Relaxed point defects in Ag2BeSiO4 (Pca21)

Each is one defect in a periodic cell, named by the atoms that it adds and removes. Nearby atoms may have rearranged, and its site needn't be the most stable one. Unless it was free, the lattice is the bulk crystal's, which may come from another functional.

One O vacancy (Ag32Be16O63Si16, charge +2), loosely relaxed in r2SCAN:
127
Lattice="0 -9.8231 0 -10.0413 0 0 0 0 -14.4079" pbc="T T T"
Be -2.452 -7.366 -14.405
Ag -4.84 -4.963 -14.394
Be -2.4 -2.39 -14.356
Be -7.436 -2.615 -14.339
Be -7.265 -6.97 -14.091
O -1.022 -1.813 -13.698
O -1.133 -6.771 -13.627
O -6.06 -3.144 -13.642
O -6.195 -7.947 -13.536
O -3.524 -7.928 -13.297
O -8.54 -6.738 -13.288
O -8.446 -2.037 -13.211
O -3.437 -2.828 -13.145
Ag -7.496 -9.779 -12.682
Si -9.972 -7.165 -12.59
Ag -2.445 -4.946 -12.57
Si -9.95 -2.296 -12.595
Si -4.922 -7.558 -12.532
Si -4.948 -2.614 -12.54
Ag -2.4 -0.046 -12.548
Ag -7.449 -4.764 -12.365
O -9.966 -8.772 -12.297
O -5.028 -5.968 -12.205
O -0.101 -3.87 -12.219
O -5.204 -1.04 -12.202
O -5.079 -8.423 -11.17
O -0.111 -6.331 -11.207
O -5.128 -3.504 -11.187
O -0.06 -1.395 -11.247
Be -9.95 -9.658 -10.881
Ag -2.388 -2.485 -10.87
Ag -7.449 -7.403 -10.774
Ag -2.447 -7.322 -10.826
Be -4.953 -5.071 -10.827
Be -10.007 -4.753 -10.843
Ag -7.467 -2.356 -10.802
Be -4.979 -0.174 -10.821
O -8.535 -4.429 -10.177
O -3.506 -0.535 -10.158
O -8.526 -9.337 -10.132
O -3.524 -5.365 -10.079
O -1.159 -9.165 -9.941
O -6.19 -5.578 -9.866
O -1.133 -4.271 -9.795
O -6.143 -0.631 -9.748
Si -2.416 -9.774 -9.083
Si -7.471 -4.962 -9.051
Ag -10.021 -7.364 -8.951
Si -2.434 -4.842 -8.979
Ag -4.871 -2.478 -8.963
Ag -9.942 -2.445 -9
Si -7.475 -0.047 -8.998
Ag -4.978 -7.372 -8.941
O -3.042 -8.566 -8.18
O -8.116 -6.151 -8.135
O -6.979 -3.711 -8.118
O -8.133 -1.26 -8.117
O -1.902 -1.165 -8.097
O -7.035 -8.64 -8.015
O -1.974 -6.083 -8.012
O -3.016 -3.632 -8.043
Ag -5.01 -9.745 -7.326
Ag -0.041 -4.934 -7.266
Ag -5.091 -4.83 -7.277
Be -7.706 -7.42 -7.177
Be -2.66 -7.32 -7.182
Be -7.601 -2.51 -7.202
Ag -0.101 -0.111 -7.169
Be -2.535 -2.347 -7.139
O -9.1 -7.984 -6.483
O -4.07 -6.784 -6.505
O -8.893 -3.102 -6.363
O -3.868 -1.768 -6.372
O -6.521 -2.007 -6.073
O -6.696 -6.971 -5.952
O -1.678 -7.784 -5.946
O -1.471 -2.752 -5.92
Ag -7.563 -9.76 -5.548
Ag -7.61 -4.921 -5.519
Ag -2.556 -4.92 -5.475
Si -0.167 -7.507 -5.369
Si -5.177 -7.235 -5.385
Si -5.062 -2.294 -5.384
Ag -2.596 -0.004 -5.386
Si -10.018 -2.599 -5.281
O -4.896 -3.882 -5.058
O -5.014 -8.819 -5.023
O -10.027 -5.925 -5.03
O -9.667 -1.07 -4.8
O -10.008 -8.372 -3.998
O -4.975 -6.347 -4.028
O -5.017 -1.462 -3.973
O -9.864 -3.524 -3.935
Ag -7.526 -2.5 -3.831
Be -5.071 -9.703 -3.68
Ag -7.699 -7.427 -3.702
Ag -2.693 -7.29 -3.711
Be -5.048 -4.766 -3.689
Ag -2.598 -2.517 -3.689
Be -0.021 -5.106 -3.635
Be -0.121 -0.084 -3.592
O -6.609 -9.411 -2.986
O -1.583 -0.488 -3.026
O -1.424 -5.443 -2.854
O -6.485 -4.367 -2.923
O -8.827 -5.632 -2.655
O -3.812 -4.327 -2.715
O -3.951 -9.196 -2.609
O -9.125 -0.328 -2.234
Si -7.558 -0.516 -2.128
Si -2.613 -9.782 -1.862
Si -7.57 -4.958 -1.855
Ag -5.133 -7.405 -1.785
Si -2.568 -4.904 -1.825
Ag -0.132 -2.55 -1.811
Ag -0.107 -7.312 -1.732
Ag -4.929 -2.539 -1.69
O -1.922 -8.582 -0.991
O -6.909 -6.168 -0.948
O -3.101 -6.15 -0.898
O -8.092 -3.764 -0.869
O -2.01 -3.693 -0.881
O -6.97 -1.337 -0.921
O -3.053 -1.193 -0.88
Ag -0.002 -4.811 -0.052
Ag -9.925 -9.637 -0.046
Ag -4.964 -0.081 -0.005

One O vacancy (Ag32Be16O63Si16, charge +1, atomic moments summing to 0.7 μB), loosely relaxed in r2SCAN:
127
Lattice="0 -9.8231 0 -10.0413 0 0 0 0 -14.4079" pbc="T T T"
Be -2.457 -7.365 -14.382
Be -7.423 -2.584 -14.353
Be -2.397 -2.383 -14.374
Be -7.277 -6.978 -14.089
O -1.022 -1.81 -13.691
O -1.143 -6.763 -13.598
O -6.051 -3.126 -13.64
O -6.204 -7.932 -13.519
O -3.532 -7.933 -13.282
O -8.549 -6.718 -13.278
O -3.428 -2.838 -13.158
O -8.441 -2.089 -13.182
Ag -7.485 -9.802 -12.708
Si -9.971 -7.166 -12.579
Ag -2.47 -4.955 -12.589
Si -9.957 -2.308 -12.589
Ag -2.41 -0.066 -12.603
Si -4.928 -7.547 -12.529
Si -4.932 -2.6 -12.546
Ag -7.446 -4.754 -12.379
O -9.953 -8.781 -12.315
O -5.009 -5.953 -12.212
O -0.136 -3.883 -12.216
O -5.181 -1.026 -12.21
O -5.078 -8.409 -11.162
O -0.106 -6.352 -11.184
O -5.107 -3.492 -11.191
O -0.064 -1.406 -11.238
Be -9.952 -9.663 -10.893
Ag -2.389 -2.492 -10.877
Ag -7.452 -7.406 -10.771
Ag -2.455 -7.334 -10.842
Be -4.947 -5.065 -10.834
Be -10.015 -4.765 -10.844
Ag -7.462 -2.349 -10.818
Be -4.977 -0.167 -10.826
O -8.545 -4.428 -10.176
O -3.516 -0.543 -10.162
O -8.538 -9.334 -10.117
O -3.523 -5.386 -10.087
O -1.168 -9.16 -9.972
O -6.192 -5.565 -9.878
O -1.131 -4.286 -9.79
O -6.157 -0.62 -9.76
Si -2.41 -9.786 -9.104
Si -7.471 -4.957 -9.057
Si -2.438 -4.859 -8.987
Ag -9.921 -2.461 -8.996
Ag -4.891 -2.464 -8.954
Si -7.482 -0.047 -8.986
Ag -10.037 -7.374 -8.933
Ag -5.009 -7.373 -8.931
O -3.033 -8.585 -8.192
O -8.103 -6.154 -8.138
O -6.989 -3.714 -8.109
O -3.034 -3.638 -8.081
O -8.13 -1.267 -8.107
O -1.875 -1.181 -8.139
O -7.037 -8.645 -8.001
O -1.981 -6.092 -8.014
Ag -5 -9.739 -7.312
Ag -0.012 -4.914 -7.275
Ag -5.097 -4.813 -7.254
Be -7.709 -7.429 -7.155
Be -2.674 -7.333 -7.197
Be -7.573 -2.497 -7.175
Be -2.514 -2.364 -7.183
Ag -0.101 -0.1 -7.173
O -4.103 -6.808 -6.551
O -9.107 -7.972 -6.471
O -3.823 -1.773 -6.413
O -8.839 -3.073 -6.281
O -6.455 -1.988 -6.096
O -1.695 -7.791 -5.968
O -1.445 -2.822 -6.016
O -6.712 -6.96 -5.929
Ag -7.637 -4.939 -5.486
Ag -2.554 -4.927 -5.465
Si -0.193 -7.495 -5.378
Si -5.185 -7.236 -5.391
Si -5.002 -2.274 -5.396
Ag -7.615 -0.014 -5.4
Si -0.007 -2.594 -5.275
Ag -2.576 -0.032 -5.349
O -5.017 -8.813 -5.028
O -0.027 -5.91 -5.042
O -4.852 -3.861 -5.046
O -9.814 -1.033 -4.841
O -4.91 -6.342 -4.056
O -0.014 -8.349 -4.002
O -4.881 -1.421 -4.006
O -9.983 -3.519 -3.93
Ag -7.484 -2.556 -3.816
Be -5.053 -9.676 -3.664
Ag -2.681 -7.31 -3.7
Be -5.027 -4.774 -3.69
Ag -2.546 -2.524 -3.654
Ag -7.729 -7.507 -3.62
Be -0.068 -5.102 -3.632
Be -0.135 -0.065 -3.559
O -6.486 -4.461 -2.968
O -1.573 -0.502 -2.971
O -6.543 -9.391 -2.913
O -1.453 -5.47 -2.84
O -8.856 -5.607 -2.663
O -3.833 -4.311 -2.675
O -3.914 -9.167 -2.608
Si -7.547 -0.653 -2.249
O -9.102 -0.21 -2.236
Si -7.573 -4.977 -1.869
Si -2.605 -9.774 -1.827
Ag -5.149 -7.397 -1.795
Si -2.581 -4.903 -1.808
Ag -10.033 -2.5 -1.804
Ag -5.004 -2.467 -1.77
Ag -0.091 -7.322 -1.711
O -6.939 -6.191 -0.953
O -1.928 -8.58 -0.942
O -3.111 -6.13 -0.853
O -8.054 -3.765 -0.883
O -1.987 -3.677 -0.903
O -7.017 -1.263 -0.856
O -3.082 -1.185 -0.861
Ag -9.819 -9.63 -0.073
Ag -0.012 -4.8 -0.066
Ag -5.066 -0.066 -0.08
Ag -4.885 -4.933 -0.03

One Ag vacancy (Ag31Be16O64Si16, charge -1), loosely relaxed in r2SCAN:
127
Lattice="0 -9.8231 0 -10.0413 0 0 0 0 -14.4079" pbc="T T T"
Be -7.424 -2.52 -14.369
Be -2.392 -2.4 -14.384
Be -2.384 -7.317 -14.326
O -6.07 -7.985 -13.683
O -1.068 -6.708 -13.554
O -6.077 -3.102 -13.63
O -1.031 -1.837 -13.638
O -3.441 -7.843 -13.183
O -8.456 -6.921 -13.232
O -3.432 -2.884 -13.217
O -8.449 -2.042 -13.171
Ag -7.464 -9.758 -12.592
Si -4.935 -7.535 -12.582
Ag -7.452 -4.885 -12.576
Ag -2.442 -4.937 -12.568
Si -4.916 -2.618 -12.575
Ag -2.431 -0.071 -12.567
Si -9.917 -7.202 -12.542
Si -9.942 -2.311 -12.546
O -0.045 -8.79 -12.218
O -5.094 -5.951 -12.239
O -0.087 -3.891 -12.192
O -5.12 -1.039 -12.229
O -5.144 -8.409 -11.22
O -10.013 -6.347 -11.155
O -5.048 -3.496 -11.209
O -0.082 -1.423 -11.191
Ag -2.411 -7.4 -10.858
Be -4.936 -5.072 -10.865
Ag -7.408 -2.425 -10.871
Be -4.987 -0.158 -10.857
Be -9.991 -9.667 -10.839
Ag -7.442 -7.348 -10.811
Be -9.947 -4.763 -10.817
Ag -2.412 -2.488 -10.835
O -3.468 -5.431 -10.2
O -3.54 -0.5 -10.151
O -8.56 -9.323 -10.112
O -8.492 -4.382 -10.141
O -1.182 -9.193 -9.87
O -6.124 -5.517 -9.841
O -1.103 -4.319 -9.779
O -6.19 -0.617 -9.84
Si -2.458 -9.795 -9.039
Ag -4.99 -7.405 -8.952
Si -7.411 -4.919 -9.03
Si -2.448 -4.893 -9.035
Si -7.476 -0.032 -9.008
Ag -10.036 -7.366 -8.915
Ag -9.939 -2.457 -8.932
Ag -4.98 -2.423 -8.943
O -3.117 -3.66 -8.2
O -7.001 -8.614 -8.06
O -3.082 -8.605 -8.117
O -8.026 -6.123 -8.128
O -6.95 -3.677 -8.066
O -8.08 -1.25 -8.11
O -1.951 -1.221 -8.112
O -2.021 -6.113 -8.035
Ag -10.019 -4.992 -7.298
Ag -5.142 -9.758 -7.179
Be -7.686 -7.432 -7.153
Be -2.692 -7.323 -7.159
Ag -5.107 -4.79 -7.18
Be -2.604 -2.442 -7.223
Ag -10.031 -0.098 -7.217
Be -7.593 -2.462 -7.108
O -9.16 -7.87 -6.602
O -4.097 -6.755 -6.509
O -8.938 -3.067 -6.372
O -3.916 -1.831 -6.443
O -1.55 -3.009 -6.124
O -6.533 -2.048 -5.96
O -1.695 -7.773 -5.931
O -6.703 -6.984 -5.912
Si -0.161 -7.497 -5.406
Si -5.174 -7.23 -5.36
Ag -2.607 -4.962 -5.362
Ag -7.643 -4.899 -5.373
Si -0.137 -2.638 -5.385
Ag -2.515 -0.109 -5.414
Si -5.051 -2.285 -5.344
O -4.888 -8.782 -4.999
O -0.003 -5.92 -5.018
O -4.828 -3.857 -4.962
O -0.102 -1.052 -5.047
O -9.925 -8.405 -4.077
O -4.953 -6.317 -4.022
O -0.023 -3.478 -3.989
O -4.831 -1.401 -3.985
Ag -7.61 -2.394 -3.816
Ag -7.678 -7.494 -3.707
Ag -2.638 -7.363 -3.682
Be -10.029 -0.156 -3.7
Be -5.005 -9.649 -3.64
Be -0.127 -5.054 -3.645
Be -5.095 -4.757 -3.631
Ag -2.562 -2.447 -3.597
O -6.592 -4.426 -3.012
O -1.583 -5.392 -2.947
O -6.37 -9.281 -2.806
O -8.762 -0.627 -2.76
O -1.367 -0.499 -2.824
O -3.751 -9.173 -2.652
O -8.98 -5.529 -2.618
O -3.967 -4.305 -2.516
Si -7.644 -4.955 -1.875
Si -2.496 -9.763 -1.795
Ag -5.046 -7.357 -1.773
Ag -0.105 -7.386 -1.821
Si -2.616 -4.871 -1.792
Ag -10.029 -2.426 -1.773
Ag -5.151 -2.429 -1.801
Si -7.541 -0.042 -1.848
O -7.008 -6.173 -0.988
O -8.099 -8.652 -0.884
O -1.887 -8.555 -0.871
O -8.073 -3.722 -0.875
O -1.947 -3.648 -0.939
O -6.976 -1.257 -0.903
O -3.035 -6.107 -0.804
O -3.025 -1.168 -0.847
Ag -5.043 -5.016 -0.086
Ag -10.017 -4.827 -0.062
Ag -4.944 -0.083 -0.081
Ag -9.928 -9.779 -0.044
Be -7.439 -7.419 -0.01

One Be vacancy (Ag32Be15O64Si16, charge -2), loosely relaxed in r2SCAN:
127
Lattice="0 -9.8231 0 -10.0413 0 0 0 0 -14.4079" pbc="T T T"
Be -7.424 -7.434 -14.371
Be -7.449 -2.542 -14.361
Be -2.396 -2.408 -14.385
Be -2.404 -7.315 -14.347
O -6.085 -8.005 -13.613
O -1.049 -6.737 -13.62
O -6.105 -3.083 -13.589
O -1.102 -1.751 -13.627
O -3.444 -2.978 -13.301
O -3.444 -7.807 -13.184
O -8.464 -6.92 -13.228
O -8.533 -2.068 -13.211
Ag -7.49 -9.738 -12.593
Ag -2.493 -5.001 -12.557
Si -4.873 -2.619 -12.607
Si -10.024 -2.287 -12.558
Si -4.928 -7.538 -12.539
Si -9.931 -7.191 -12.549
Ag -7.44 -4.931 -12.545
Ag -2.451 -0.034 -12.548
O -4.968 -1.023 -12.298
O -0.068 -8.771 -12.205
O -5.091 -5.945 -12.232
O -0.26 -3.858 -12.23
O -5.101 -8.414 -11.184
O -0.023 -6.299 -11.195
O -4.965 -3.472 -11.227
O -0.125 -1.408 -11.198
Ag -7.388 -2.399 -11.073
Be -4.97 -5.049 -10.87
Be 0 -4.717 -10.86
Be -4.921 -0.167 -10.898
Be -9.968 -9.668 -10.847
Ag -2.343 -7.354 -10.786
Ag -2.453 -2.517 -10.812
Ag -7.476 -7.317 -10.675
O -8.455 -9.408 -10.251
O -8.587 -4.178 -10.276
O -3.449 -0.456 -10.205
O -3.588 -5.473 -10.091
O -6.274 -5.398 -9.966
O -6.141 -0.797 -9.983
O -1.074 -9.16 -9.794
O -1.213 -4.333 -9.806
Si -2.403 -9.77 -9.05
Si -7.536 -4.752 -9.141
Si -7.384 -0.136 -9.128
Si -2.512 -4.915 -8.99
Ag -4.894 -2.451 -8.962
Ag -9.982 -2.481 -8.932
Ag -9.677 -7.543 -8.753
Ag -5.216 -7.214 -8.807
O -8.241 -5.878 -8.256
O -6.81 -8.766 -8.219
O -6.941 -3.568 -8.167
O -8.095 -1.248 -8.168
O -3.047 -8.599 -8.133
O -3.138 -3.676 -8.121
O -1.968 -1.238 -8.129
O -2.063 -6.125 -8.008
Ag -4.971 -9.759 -7.283
Ag -0.124 -5.083 -7.271
Be -2.731 -7.333 -7.157
Ag -5.23 -4.822 -7.178
Be -7.589 -2.432 -7.169
Be -2.602 -2.44 -7.188
Ag -0.092 -0.182 -7.195
O -9.285 -8.071 -6.457
O -4.152 -6.769 -6.523
O -8.9 -3.065 -6.398
O -3.892 -1.805 -6.393
O -1.514 -2.982 -6.089
O -6.542 -1.954 -5.989
Ag -7.435 -9.318 -5.878
O -1.82 -7.77 -5.863
Ag -7.746 -5.026 -5.772
O -6.641 -6.858 -5.544
Ag -2.566 -5.013 -5.369
Si -0.074 -2.65 -5.375
Ag -2.588 -0.064 -5.35
Si -0.272 -7.56 -5.337
Si -5.071 -2.262 -5.339
Si -5.094 -7.171 -5.235
O -0.083 -5.976 -4.989
O -4.869 -3.838 -4.981
O -0.01 -1.079 -4.987
O -4.907 -8.763 -4.931
O -0.065 -8.42 -3.95
O -9.963 -3.524 -4.008
O -4.892 -1.402 -3.966
O -4.614 -6.268 -3.949
Ag -7.603 -2.563 -3.802
Ag -7.774 -7.528 -3.671
Ag -2.546 -2.483 -3.682
Be -5.067 -9.664 -3.6
Be -0.04 -5.092 -3.637
Be -4.969 -4.724 -3.61
Be -0.069 -0.186 -3.639
Ag -2.54 -7.393 -3.513
O -6.412 -4.431 -2.877
O -1.498 -0.543 -2.872
O -6.473 -9.351 -2.838
O -1.429 -5.41 -2.824
O -8.834 -5.552 -2.678
O -8.878 -0.648 -2.655
O -3.87 -9.196 -2.567
O -3.788 -4.2 -2.576
Si -7.55 -4.984 -1.855
Si -2.576 -9.802 -1.786
Ag -5.108 -7.349 -1.8
Si -2.52 -4.842 -1.766
Ag -0.013 -2.473 -1.778
Ag -5.127 -2.434 -1.757
Si -7.602 -0.079 -1.817
Ag -0.031 -7.353 -1.723
O -1.946 -8.585 -0.889
O -6.959 -6.206 -0.937
O -8.045 -3.768 -0.865
O -1.847 -3.643 -0.887
O -7.011 -1.289 -0.892
O -8.083 -8.669 -0.835
O -3.037 -6.071 -0.81
O -3.077 -1.215 -0.847
Ag -5.002 -4.996 -0.076
Ag -5.007 -0.05 -0.103
Ag -9.988 -9.738 -0.046
Ag -9.921 -4.834 -0.011

One Be vacancy (Ag32Be15O64Si16, charge -1, atomic moments summing to 1 μB), loosely relaxed in r2SCAN:
127
Lattice="0 -9.8231 0 -10.0413 0 0 0 0 -14.4079" pbc="T T T"
Be -7.44 -7.443 -14.352
Be -7.469 -2.553 -14.352
Be -2.38 -2.395 -14.399
Be -2.37 -7.308 -14.343
O -6.077 -8.021 -13.641
O -6.124 -3.116 -13.588
O -1.105 -1.76 -13.589
O -1.044 -6.726 -13.546
O -3.466 -2.971 -13.344
O -3.434 -7.833 -13.217
O -8.454 -6.952 -13.151
O -8.531 -2.097 -13.176
Ag -7.458 -9.793 -12.617
Si -4.915 -7.551 -12.577
Ag -2.509 -4.985 -12.583
Ag -7.457 -4.915 -12.598
Si -4.886 -2.636 -12.619
Si -9.931 -7.211 -12.488
Si -10.025 -2.3 -12.524
Ag -2.429 -0.035 -12.548
O -4.984 -1.042 -12.297
O -0.084 -8.788 -12.157
O -5.064 -5.962 -12.25
O -0.265 -3.875 -12.207
O -5.08 -8.423 -11.213
O -4.958 -3.496 -11.236
O -0.108 -1.419 -11.159
O -0.016 -6.341 -11.102
Ag -7.381 -2.438 -11.048
Be -5.009 -5.071 -10.885
Be -4.905 -0.174 -10.907
Be -9.952 -9.676 -10.804
Ag -7.38 -7.4 -10.774
Ag -2.421 -7.375 -10.811
Be -0.046 -4.725 -10.834
Ag -2.474 -2.511 -10.811
O -8.446 -9.391 -10.202
O -8.677 -4.165 -10.183
O -3.411 -0.418 -10.217
O -3.693 -5.527 -10.014
O -6.372 -5.429 -10.041
O -6.126 -0.795 -9.98
O -1.305 -4.356 -9.844
O -1.034 -9.124 -9.713
Si -7.567 -4.77 -9.138
Si -7.352 -0.126 -9.105
Si -2.39 -9.758 -9.023
Si -2.571 -4.932 -8.985
Ag -4.882 -2.437 -8.972
Ag -9.673 -7.386 -8.87
Ag -10.014 -2.484 -8.927
Ag -5.175 -7.23 -8.846
O -6.759 -8.752 -8.202
O -8.276 -5.873 -8.183
O -6.926 -3.61 -8.172
O -8.057 -1.254 -8.155
O -3.073 -8.606 -8.109
O -3.17 -3.693 -8.093
O -1.98 -1.253 -8.134
O -2.077 -6.14 -8.012
Ag -0.217 -4.978 -7.27
Ag -4.98 -9.776 -7.237
Ag -5.225 -4.82 -7.166
Be -7.558 -2.444 -7.166
Be -2.6 -2.444 -7.179
Ag -0.05 -0.24 -7.209
Be -2.756 -7.332 -7.14
O -9.373 -7.995 -6.671
O -4.168 -6.76 -6.505
O -8.866 -3.108 -6.402
O -3.862 -1.809 -6.35
O -1.481 -2.996 -6.111
O -6.521 -1.977 -5.991
Ag -7.507 -9.161 -5.95
O -1.835 -7.756 -5.846
Ag -7.751 -5.058 -5.822
O -6.682 -6.887 -5.554
Si -0.265 -7.535 -5.415
Si -0.045 -2.667 -5.388
Ag -2.61 -4.956 -5.323
Si -5.061 -2.266 -5.318
Ag -2.571 -0.073 -5.338
Si -5.118 -7.171 -5.229
O -0.041 -5.967 -5.031
O -4.854 -3.843 -4.957
O -9.987 -1.094 -5.02
O -4.954 -8.762 -4.929
O -9.954 -8.436 -4.096
O -9.945 -3.527 -4.015
O -4.678 -6.271 -3.931
O -4.893 -1.399 -3.945
Ag -7.583 -2.522 -3.789
Be -0.038 -5.093 -3.659
Be -0.003 -0.176 -3.694
Be -5.059 -9.656 -3.584
Ag -7.728 -7.519 -3.595
Be -4.995 -4.72 -3.585
Ag -2.533 -2.456 -3.624
Ag -2.554 -7.357 -3.544
O -1.453 -5.39 -2.88
O -6.448 -4.434 -2.875
O -1.453 -0.471 -2.933
O -6.442 -9.336 -2.777
O -8.858 -5.57 -2.676
O -8.841 -0.645 -2.676
O -3.832 -9.163 -2.585
O -3.812 -4.201 -2.539
Si -2.524 -9.763 -1.82
Ag -0.06 -7.375 -1.795
Ag -5.109 -7.344 -1.765
Si -7.581 -4.984 -1.847
Si -2.51 -4.832 -1.775
Ag -0.008 -2.442 -1.797
Si -7.597 -0.075 -1.791
Ag -5.149 -2.428 -1.742
O -1.888 -8.553 -0.909
O -6.999 -6.199 -0.913
O -8.085 -3.761 -0.869
O -1.82 -3.628 -0.912
O -7.022 -1.285 -0.857
O -3.011 -1.188 -0.887
O -8.115 -8.671 -0.817
O -2.989 -6.058 -0.8
Ag -4.998 -5.01 -0.101
Ag -4.944 -0.07 -0.113
Ag -9.974 -9.756 0.001
Ag -9.934 -4.864 -0.001

One Si vacancy (Ag32Be16O64Si15, charge -4), loosely relaxed in r2SCAN:
127
Lattice="0 -9.8231 0 -10.0413 0 0 0 0 -14.4079" pbc="T T T"
Be -2.438 -2.409 -14.388
Be -7.369 -2.628 -14.33
Be -7.453 -7.223 -14.242
O -0.986 -6.786 -13.684
O -5.997 -7.69 -13.567
O -1.166 -1.823 -13.502
O -6.219 -3.276 -13.276
O -3.549 -2.956 -13.321
O -3.344 -7.882 -13.196
O -8.53 -2.112 -13.246
O -8.431 -6.725 -12.957
Ag -7.634 -9.735 -12.845
Ag -2.432 -0.068 -12.809
Ag -2.434 -4.975 -12.67
Si -4.78 -7.48 -12.534
Si -9.944 -7.206 -12.528
Si -4.926 -2.636 -12.495
Si -9.984 -2.324 -12.548
Ag -7.513 -4.804 -12.375
O -10.005 -8.792 -12.205
O -0.167 -3.905 -12.209
O -5.091 -1.053 -12.213
O -4.71 -5.899 -12.14
O -5.015 -8.391 -11.193
O -0.259 -6.349 -11.169
O -9.995 -1.447 -11.164
O -4.824 -3.459 -11.072
Be -9.982 -9.672 -10.853
Ag -7.321 -7.522 -10.943
Ag -7.481 -2.35 -10.915
Ag -2.448 -2.414 -10.933
Be -4.978 -0.172 -10.888
Ag -2.425 -7.346 -10.826
Be -4.888 -5.047 -10.785
Be -0.087 -4.771 -10.841
O -8.724 -4.426 -10.059
O -3.601 -0.56 -10.059
O -8.615 -9.249 -10.014
O -6.301 -5.488 -10.047
O -1.203 -9.255 -9.913
O -1.328 -4.242 -9.926
O -6.247 -0.601 -9.907
O -3.671 -5.545 -9.829
Si -7.522 -4.965 -9.097
Si -2.466 -9.806 -9.045
Si -2.474 -4.883 -8.961
Si -7.479 -0.027 -9.013
Ag -9.942 -7.421 -8.939
Ag -5.049 -7.346 -8.901
Ag -10.039 -2.486 -8.925
Ag -4.992 -2.405 -8.888
O -3.05 -8.548 -8.19
O -7.016 -3.719 -8.164
O -8.017 -6.197 -8.149
O -1.801 -6.097 -8.099
O -8.094 -1.251 -8.136
O -1.956 -1.202 -8.07
O -6.933 -8.647 -8.046
O -3.068 -3.694 -8.041
Ag -5.098 -9.722 -7.181
Be -2.525 -7.307 -7.247
Ag -9.994 -5.002 -7.237
Ag -5.188 -4.783 -7.224
Be -7.631 -2.532 -7.188
Be -2.609 -2.426 -7.155
Ag 0 -0.075 -7.244
Be -7.537 -7.413 -7.121
O -3.829 -6.624 -6.537
O -8.992 -3.078 -6.477
O -3.969 -1.821 -6.506
O -8.87 -7.969 -6.382
O -1.457 -7.851 -6.194
O -6.409 -6.899 -6.076
O -6.557 -2.095 -6.101
O -1.573 -2.936 -6.01
Ag -2.499 -0.063 -5.491
Si -0.066 -7.551 -5.394
Si -4.932 -7.155 -5.426
Si -0.084 -2.647 -5.366
Si -5.108 -2.281 -5.399
Ag -2.483 -5.002 -5.33
Ag -7.708 -0.113 -5.292
Ag -7.574 -4.97 -5.161
O -4.547 -8.695 -5.09
O -0.015 -1.053 -5.051
O -10.002 -5.968 -5.034
O -4.831 -3.839 -5.022
O -4.722 -6.266 -4.079
O -9.949 -3.571 -4.056
O -4.915 -1.359 -4.087
O -0.091 -8.414 -4.029
Be -5.097 -9.582 -3.773
Be -4.998 -4.729 -3.673
Ag -2.627 -2.463 -3.68
Ag -2.498 -7.482 -3.588
Be -0.025 -5.112 -3.645
Be -0.258 -0.181 -3.63
O -6.575 -9.214 -3.531
Ag -7.743 -7.547 -3.226
O -1.857 -0.336 -3.169
O -6.461 -4.475 -3.019
O -1.433 -5.463 -2.863
Ag -7.41 -1.576 -2.925
O -8.816 -5.584 -2.707
O -3.789 -4.278 -2.618
O -4.153 -9.209 -2.462
O -9.379 -0.698 -2.529
Ag -5.261 -7.258 -1.939
Si -7.556 -4.909 -1.897
Ag -0.257 -2.52 -1.871
Si -2.749 -9.773 -1.843
Si -2.523 -4.91 -1.79
Ag -4.968 -2.616 -1.66
Ag -9.964 -7.594 -1.627
O -2.034 -8.569 -1.011
O -6.951 -6.024 -0.866
O -8.098 -3.719 -0.926
O -1.894 -3.714 -0.866
O -2.994 -1.24 -0.904
O -3.046 -6.112 -0.824
O -6.617 -1.609 -0.784
Ag -5.837 -9.527 -0.492
O -8.141 -8.395 -0.52
Ag -9.694 -0.201 -0.354
Ag -9.882 -4.885 -0.074
Be -2.373 -7.365 -0.012
Ag -5.001 -5.009 -0.031
